Relaxed structures from a DFT study of EtSH adsorbed on Ge(100)-(2×1), with one OH and one H on each dimer, and every OH on the same side of the row

They can include metastable forms and reference structures, such as a clean host or a free molecule. Learned potentials proposed many of the starting structures, and made any amorphous part.

A slab (C2Ge56H30O4S), relaxed in r2SCAN+rVV10 with the first 32 atoms held:
93
Lattice="11.3135 0 0 0 11.3135 0 0 0 32" pbc="T T F"
H 3.679 0.85 5.012
H 9.329 0.845 5
H 4.81 1.982 5.005
H 10.466 1.981 5.005
H 0.845 3.673 5
H 6.507 3.678 5.011
H 1.98 4.81 5.005
H 7.639 4.811 5.005
H 3.673 6.502 5
H 9.335 6.507 5.012
H 4.809 7.638 5.005
H 10.467 7.639 5.005
H 0.85 9.335 5.012
H 6.502 9.33 5
H 1.982 10.467 5.005
H 7.637 10.466 5.005
Ge 2.828 0 5.94
Ge 8.485 0 5.94
Ge 0 2.828 5.94
Ge 5.657 2.828 5.94
Ge 2.828 5.657 5.94
Ge 8.485 5.657 5.94
Ge 0 8.485 5.94
Ge 5.657 8.485 5.94
Ge 1.414 1.414 7.354
Ge 7.071 1.414 7.354
Ge 4.243 4.243 7.354
Ge 9.899 4.243 7.354
Ge 1.414 7.071 7.354
Ge 7.071 7.071 7.354
Ge 4.243 9.899 7.354
Ge 9.899 9.899 7.354
Ge 11.29 0.018 8.761
Ge 8.493 2.803 8.76
Ge 2.809 2.853 8.761
Ge 0.029 5.644 8.759
Ge 5.633 5.676 8.762
Ge 2.842 8.455 8.759
Ge 8.467 8.508 8.761
Ge 5.684 11.303 8.76
Ge 4.261 1.436 10.093
Ge 7.054 4.231 10.097
Ge 9.917 7.086 10.091
Ge 1.402 9.882 10.089
Ge 9.886 1.407 10.245
Ge 7.075 9.907 10.247
Ge 1.424 4.254 10.251
Ge 4.23 7.059 10.252
Ge 8.521 5.627 11.413
Ge 2.867 11.279 11.404
Ge 5.633 2.857 11.518
Ge 11.301 8.501 11.506
Ge 8.478 0.002 11.727
Ge 11.306 2.834 11.67
Ge 2.828 5.654 11.745
Ge 5.654 8.483 11.675
Ge 1.504 1.326 12.88
Ge 7.166 6.984 12.898
Ge 6.991 1.493 13.028
Ge 9.837 4.306 13.003
Ge 1.332 7.144 13.04
Ge 4.183 9.963 12.997
Ge 4.299 4.196 13.131
Ge 9.945 9.84 13.086
Ge 3.314 2.227 14.24
Ge 0.591 10.824 14.212
Ge 5.139 0.501 14.276
Ge 7.986 3.341 14.278
Ge 6.275 5.179 14.259
Ge 10.78 6.165 14.281
Ge 8.971 7.91 14.255
Ge 2.324 9.011 14.267
H 5.48 0.127 15.727
H 8.368 2.991 15.725
H 11.117 5.778 15.729
H 2.692 8.708 15.728
O 0.42 0.293 15.841
O 2.667 2.501 15.906
O 6.162 5.968 15.868
O 8.399 8.287 15.91
H 1.961 1.858 16.083
H 7.699 7.658 16.146
H 2.494 4.999 16.202
H 3.652 6.336 16.355
H 5.816 5.347 16.546
H 0.017 11.03 16.498
C 2.853 5.791 16.861
H 2.026 6.483 17.041
H 4.087 3.176 17.212
S 4.742 4.051 18.009
C 3.336 5.209 18.177
H 2.537 4.681 18.695
H 3.703 5.989 18.846

A slab (C2Ge56H30O4S), relaxed in r2SCAN+rVV10 with the first 32 atoms held:
93
Lattice="11.3135 0 0 0 11.3135 0 0 0 32" pbc="T T F"
H 3.679 0.85 5.012
H 9.329 0.845 5
H 4.81 1.982 5.005
H 10.466 1.981 5.005
H 0.845 3.673 5
H 6.507 3.678 5.011
H 1.98 4.81 5.005
H 7.639 4.811 5.005
H 3.673 6.502 5
H 9.335 6.507 5.012
H 4.809 7.638 5.005
H 10.467 7.639 5.005
H 0.85 9.335 5.012
H 6.502 9.33 5
H 1.982 10.467 5.005
H 7.637 10.466 5.005
Ge 2.828 0 5.94
Ge 8.485 0 5.94
Ge 0 2.828 5.94
Ge 5.657 2.828 5.94
Ge 2.828 5.657 5.94
Ge 8.485 5.657 5.94
Ge 0 8.485 5.94
Ge 5.657 8.485 5.94
Ge 1.414 1.414 7.354
Ge 7.071 1.414 7.354
Ge 4.243 4.243 7.354
Ge 9.899 4.243 7.354
Ge 1.414 7.071 7.354
Ge 7.071 7.071 7.354
Ge 4.243 9.899 7.354
Ge 9.899 9.899 7.354
Ge 11.29 0.019 8.761
Ge 8.495 2.803 8.761
Ge 2.809 2.852 8.76
Ge 0.028 5.644 8.758
Ge 5.634 5.676 8.762
Ge 2.842 8.456 8.759
Ge 8.466 8.508 8.761
Ge 5.684 11.302 8.759
Ge 4.259 1.432 10.092
Ge 7.056 4.231 10.098
Ge 9.915 7.085 10.09
Ge 1.404 9.885 10.089
Ge 9.887 1.406 10.248
Ge 1.422 4.251 10.249
Ge 7.076 9.907 10.248
Ge 4.233 7.062 10.252
Ge 8.521 5.628 11.417
Ge 2.866 11.28 11.412
Ge 5.636 2.849 11.511
Ge 11.301 8.501 11.501
Ge 8.478 0.002 11.729
Ge 11.309 2.831 11.674
Ge 2.828 5.654 11.736
Ge 5.654 8.486 11.68
Ge 1.511 1.331 12.892
Ge 7.168 6.988 12.905
Ge 6.989 1.491 13.032
Ge 9.838 4.304 13.004
Ge 1.335 7.145 13.031
Ge 4.186 9.968 13.006
Ge 4.3 4.193 13.111
Ge 9.95 9.841 13.084
Ge 6.264 5.175 14.245
Ge 0.594 10.823 14.217
Ge 5.135 0.509 14.288
Ge 3.318 2.246 14.253
Ge 7.982 3.344 14.275
Ge 10.789 6.162 14.277
Ge 8.981 7.91 14.256
Ge 2.326 9.005 14.269
H 5.487 0.128 15.734
H 8.36 2.999 15.725
H 11.139 5.777 15.724
H 2.688 8.679 15.727
O 0.399 0.279 15.849
O 2.664 2.564 15.9
O 6.102 5.937 15.864
O 8.419 8.29 15.916
H 1.962 1.919 16.081
H 3.045 5.577 16.075
H 7.708 7.675 16.153
H 5.691 5.31 16.494
H 11.296 11.007 16.491
C 2.946 5.92 17.108
H 1.961 6.381 17.216
H 3.705 6.684 17.284
H 2.355 3.98 17.84
S 4.691 3.886 17.955
C 3.083 4.755 18.069
H 5.376 4.709 18.769
H 2.948 5.059 19.106

A slab (C2Ge56H30O4S), relaxed in r2SCAN+rVV10 with the first 32 atoms held:
93
Lattice="11.3135 0 0 0 11.3135 0 0 0 32" pbc="T T F"
H 3.679 0.85 5.012
H 9.329 0.845 5
H 4.81 1.982 5.005
H 10.466 1.981 5.005
H 0.845 3.673 5
H 6.507 3.678 5.011
H 1.98 4.81 5.005
H 7.639 4.811 5.005
H 3.673 6.502 5
H 9.335 6.507 5.012
H 4.809 7.638 5.005
H 10.467 7.639 5.005
H 0.85 9.335 5.012
H 6.502 9.33 5
H 1.982 10.467 5.005
H 7.637 10.466 5.005
Ge 2.828 0 5.94
Ge 8.485 0 5.94
Ge 0 2.828 5.94
Ge 5.657 2.828 5.94
Ge 2.828 5.657 5.94
Ge 8.485 5.657 5.94
Ge 0 8.485 5.94
Ge 5.657 8.485 5.94
Ge 1.414 1.414 7.354
Ge 7.071 1.414 7.354
Ge 4.243 4.243 7.354
Ge 9.899 4.243 7.354
Ge 1.414 7.071 7.354
Ge 7.071 7.071 7.354
Ge 4.243 9.899 7.354
Ge 9.899 9.899 7.354
Ge 11.29 0.019 8.761
Ge 8.494 2.803 8.76
Ge 2.81 2.851 8.761
Ge 0.03 5.643 8.758
Ge 5.634 5.676 8.762
Ge 2.842 8.455 8.759
Ge 8.466 8.508 8.761
Ge 5.684 11.303 8.761
Ge 4.26 1.433 10.096
Ge 7.055 4.231 10.096
Ge 9.917 7.085 10.088
Ge 1.403 9.884 10.088
Ge 9.886 1.405 10.247
Ge 1.423 4.25 10.25
Ge 7.076 9.908 10.249
Ge 4.232 7.061 10.251
Ge 8.523 5.626 11.412
Ge 2.868 11.275 11.411
Ge 5.636 2.854 11.517
Ge 11.299 8.503 11.501
Ge 8.479 0.002 11.732
Ge 11.306 2.83 11.673
Ge 2.828 5.654 11.737
Ge 5.655 8.484 11.678
Ge 1.504 1.321 12.887
Ge 7.169 6.983 12.896
Ge 6.989 1.493 13.034
Ge 9.836 4.303 13.003
Ge 1.331 7.143 13.026
Ge 4.184 9.96 13.007
Ge 4.299 4.198 13.121
Ge 9.949 9.839 13.089
Ge 3.314 2.238 14.24
Ge 0.595 10.818 14.224
Ge 5.135 0.504 14.283
Ge 7.982 3.345 14.281
Ge 6.269 5.183 14.256
Ge 10.787 6.161 14.274
Ge 8.976 7.906 14.255
Ge 2.325 8.995 14.272
H 5.478 0.132 15.733
H 8.366 2.995 15.727
H 11.144 5.772 15.717
H 2.689 8.655 15.728
O 0.414 0.292 15.849
O 2.661 2.551 15.896
O 6.134 5.991 15.852
O 8.405 8.281 15.911
H 1.953 1.914 16.084
H 7.698 7.66 16.144
H 3.066 5.554 16.357
H 5.745 5.399 16.534
H 11.308 11.036 16.502
H 3.878 3.361 17.329
C 3.139 5.609 17.445
H 3.553 6.587 17.696
H 1.383 4.415 17.823
H 1.087 6.157 17.8
S 4.412 4.413 17.986
C 1.795 5.384 18.108
H 1.885 5.413 19.194

A slab (C2Ge56H30O4S), relaxed in r2SCAN+rVV10 with the first 32 atoms held:
93
Lattice="11.3135 0 0 0 11.3135 0 0 0 32" pbc="T T F"
H 3.679 0.85 5.012
H 9.329 0.845 5
H 4.81 1.982 5.005
H 10.466 1.981 5.005
H 0.845 3.673 5
H 6.507 3.678 5.011
H 1.98 4.81 5.005
H 7.639 4.811 5.005
H 3.673 6.502 5
H 9.335 6.507 5.012
H 4.809 7.638 5.005
H 10.467 7.639 5.005
H 0.85 9.335 5.012
H 6.502 9.33 5
H 1.982 10.467 5.005
H 7.637 10.466 5.005
Ge 2.828 0 5.94
Ge 8.485 0 5.94
Ge 0 2.828 5.94
Ge 5.657 2.828 5.94
Ge 2.828 5.657 5.94
Ge 8.485 5.657 5.94
Ge 0 8.485 5.94
Ge 5.657 8.485 5.94
Ge 1.414 1.414 7.354
Ge 7.071 1.414 7.354
Ge 4.243 4.243 7.354
Ge 9.899 4.243 7.354
Ge 1.414 7.071 7.354
Ge 7.071 7.071 7.354
Ge 4.243 9.899 7.354
Ge 9.899 9.899 7.354
Ge 11.29 0.018 8.761
Ge 8.494 2.803 8.76
Ge 2.809 2.853 8.761
Ge 0.029 5.644 8.759
Ge 5.633 5.675 8.762
Ge 2.842 8.454 8.758
Ge 8.467 8.508 8.761
Ge 5.684 11.304 8.76
Ge 4.261 1.438 10.094
Ge 7.054 4.23 10.097
Ge 9.918 7.086 10.091
Ge 1.402 9.881 10.087
Ge 9.886 1.406 10.246
Ge 7.077 9.909 10.248
Ge 1.421 4.252 10.252
Ge 4.23 7.058 10.252
Ge 8.523 5.625 11.411
Ge 2.867 11.277 11.401
Ge 5.634 2.857 11.521
Ge 11.301 8.502 11.507
Ge 8.48 0.004 11.731
Ge 11.305 2.832 11.674
Ge 2.826 5.652 11.744
Ge 5.657 8.481 11.671
Ge 1.504 1.32 12.879
Ge 7.165 6.979 12.893
Ge 6.993 1.496 13.034
Ge 9.832 4.305 13.007
Ge 1.332 7.142 13.04
Ge 4.187 9.962 12.99
Ge 4.292 4.192 13.132
Ge 9.947 9.84 13.089
Ge 3.314 2.218 14.241
Ge 0.597 10.819 14.218
Ge 5.141 0.495 14.274
Ge 7.978 3.35 14.287
Ge 6.258 5.189 14.263
Ge 10.777 6.166 14.28
Ge 8.966 7.911 14.254
Ge 2.334 9.006 14.264
H 5.477 0.116 15.724
H 8.367 2.997 15.731
H 11.112 5.776 15.729
H 2.722 8.698 15.718
O 0.427 0.293 15.845
O 6.127 6.023 15.844
O 2.667 2.481 15.905
O 8.394 8.289 15.908
H 3.181 6.112 16.049
H 1.956 1.843 16.079
H 7.679 7.675 16.14
H 5.615 5.519 16.516
H 0.03 11.03 16.507
H 2.008 4.906 16.599
C 2.732 5.649 16.932
H 3.79 3.542 17.26
H 1.325 7.239 17.274
S 4.038 4.734 17.84
C 2.094 6.694 17.826
H 2.829 7.42 18.18
H 1.629 6.231 18.696

A slab (Ge56H24O4), relaxed in r2SCAN+rVV10 with the first 32 atoms held:
84
Lattice="11.3135 0 0 0 11.3135 0 0 0 28" pbc="T T F"
H 3.679 0.85 5.012
H 9.329 0.845 5
H 4.81 1.982 5.005
H 10.466 1.981 5.005
H 0.845 3.673 5
H 6.507 3.678 5.011
H 1.98 4.81 5.005
H 7.639 4.811 5.005
H 3.673 6.502 5
H 9.335 6.507 5.012
H 4.809 7.638 5.005
H 10.467 7.639 5.005
H 0.85 9.335 5.012
H 6.502 9.33 5
H 1.982 10.467 5.005
H 7.637 10.466 5.005
Ge 2.828 0 5.94
Ge 8.485 0 5.94
Ge 0 2.828 5.94
Ge 5.657 2.828 5.94
Ge 2.828 5.657 5.94
Ge 8.485 5.657 5.94
Ge 0 8.485 5.94
Ge 5.657 8.485 5.94
Ge 1.414 1.414 7.354
Ge 7.071 1.414 7.354
Ge 4.243 4.243 7.354
Ge 9.899 4.243 7.354
Ge 1.414 7.071 7.354
Ge 7.071 7.071 7.354
Ge 4.243 9.899 7.354
Ge 9.899 9.899 7.354
Ge 11.292 0.021 8.761
Ge 2.808 2.85 8.76
Ge 8.504 2.808 8.76
Ge 0.021 5.638 8.76
Ge 5.636 5.678 8.761
Ge 2.848 8.464 8.76
Ge 8.464 8.506 8.761
Ge 5.677 11.294 8.76
Ge 4.246 1.419 10.092
Ge 7.072 4.244 10.092
Ge 9.903 7.075 10.092
Ge 1.415 9.901 10.092
Ge 9.896 1.412 10.249
Ge 1.413 4.242 10.249
Ge 4.239 7.069 10.249
Ge 7.069 9.899 10.249
Ge 5.664 2.827 11.464
Ge 8.498 5.65 11.455
Ge 0.008 8.483 11.464
Ge 2.842 11.306 11.455
Ge 8.481 0 11.707
Ge 11.31 2.828 11.702
Ge 2.825 5.656 11.708
Ge 5.653 8.485 11.702
Ge 1.49 1.341 12.989
Ge 6.999 1.484 13.017
Ge 4.314 4.172 13.009
Ge 9.829 4.311 13.015
Ge 7.147 6.997 12.989
Ge 1.342 7.141 13.017
Ge 9.97 9.828 13.009
Ge 4.173 9.968 13.015
Ge 3.368 2.289 14.246
Ge 6.207 5.127 14.243
Ge 9.025 7.946 14.246
Ge 0.55 10.784 14.242
Ge 5.144 0.509 14.277
Ge 7.974 3.338 14.276
Ge 10.801 6.166 14.277
Ge 2.317 8.995 14.276
H 5.508 0.146 15.725
H 8.338 2.98 15.725
H 11.164 5.803 15.725
H 2.681 8.637 15.725
O 0.189 0.086 15.895
O 2.964 2.859 15.903
O 5.845 5.742 15.896
O 8.62 8.517 15.903
H 2.336 2.265 16.332
H 7.992 7.923 16.331
H 5.257 5.147 16.375
H 10.914 10.805 16.375
